Relaxed crystal structures

Hg9Se (R-3m), relaxed in r2SCAN+rVV10:
{"group": "R-3m", "cell": {"a": 4.093, "c": 52.599}, "sites": [["Se", "3a", 0, 0, 0], ["Hg", "6c", 0, 0, 0.0984], ["Hg", "6c", 0, 0, 0.2007], ["Hg", "6c", 0, 0, 0.3026], ["Hg", "6c", 0, 0, 0.3972], ["Hg", "3b", 0, 0, 0.5]]}

Hg3Cd (P63/mmc), relaxed in r2SCAN+rVV10:
{"group": "P6_3/mmc", "cell": {"a": 6.177, "c": 5.582}, "sites": [["Cd", "2c", "1/3", "2/3", 0.25], ["Hg", "6h", 0.8329, 0.6658, 0.25]]}

Hg5Cd3Se4 (P3m1), relaxed in r2SCAN+rVV10:
{"group": "P3m1", "cell": {"a": 4.269, "c": 20.581}, "sites": [["Se", "1a", 0, 0, 0], ["Cd", "1a", 0, 0, 0.1278], ["Se", "1b", "1/3", "2/3", 0.1727], ["Cd", "1b", "1/3", "2/3", 0.3007], ["Se", "1c", "2/3", "1/3", 0.3455], ["Cd", "1c", "2/3", "1/3", 0.4734], ["Se", "1a", 0, 0, 0.524], ["Hg", "1b", "1/3", "2/3", 0.6215], ["Hg", "1c", "2/3", "1/3", 0.6995], ["Hg", "1a", 0, 0, 0.7821], ["Hg", "1b", "1/3", "2/3", 0.8603], ["Hg", "1c", "2/3", "1/3", 0.9423]]}

Hg3CdSe (P4/nmm), relaxed in r2SCAN+rVV10:
{"group": "P4/nmm", "origin": 2, "cell": {"a": 4.293, "c": 15.145}, "sites": [["Cd", "2a", 0.75, 0.25, 0], ["Se", "2c", 0.25, 0.25, 0.1096], ["Hg", "4f", 0.75, 0.25, 0.2994], ["Hg", "2b", 0.75, 0.25, 0.5]]}

Hg3Se (P4/mmm), relaxed in r2SCAN:
{"group": "P4/mmm", "cell": {"a": 4.017, "c": 6.558}, "sites": [["Se", "1a", 0, 0, 0], ["Hg", "1c", 0.5, 0.5, 0], ["Hg", "1b", 0, 0, 0.5], ["Hg", "1d", 0.5, 0.5, 0.5]]}

Hg2CdSe (P4/mmm), relaxed in r2SCAN+rVV10:
{"group": "P4/mmm", "cell": {"a": 3.997, "c": 6.223}, "sites": [["Se", "1a", 0, 0, 0], ["Cd", "1c", 0.5, 0.5, 0], ["Hg", "2e", 0, 0.5, 0.5]]}

Cd3Se (P4/mmm), relaxed in r2SCAN:
{"group": "P4/mmm", "cell": {"a": 3.991, "c": 6.306}, "sites": [["Se", "1a", 0, 0, 0], ["Cd", "1c", 0.5, 0.5, 0], ["Cd", "2e", 0, 0.5, 0.5]]}

HgCd (P6/mmm), relaxed in r2SCAN:
{"group": "P6/mmm", "cell": {"a": 3.104, "c": 6.029}, "sites": [["Cd", "1a", 0, 0, 0], ["Hg", "1b", 0, 0, 0.5]]}

Hg2Cd (P6/mmm), relaxed in r2SCAN:
{"group": "P6/mmm", "cell": {"a": 3.144, "c": 8.968}, "sites": [["Cd", "1a", 0, 0, 0], ["Hg", "2e", 0, 0, 0.3317]]}

HgCd (P6/mmm), relaxed in r2SCAN+rVV10:
{"group": "P6/mmm", "cell": {"a": 3.063, "c": 5.972}, "sites": [["Cd", "1a", 0, 0, 0], ["Hg", "1b", 0, 0, 0.5]]}
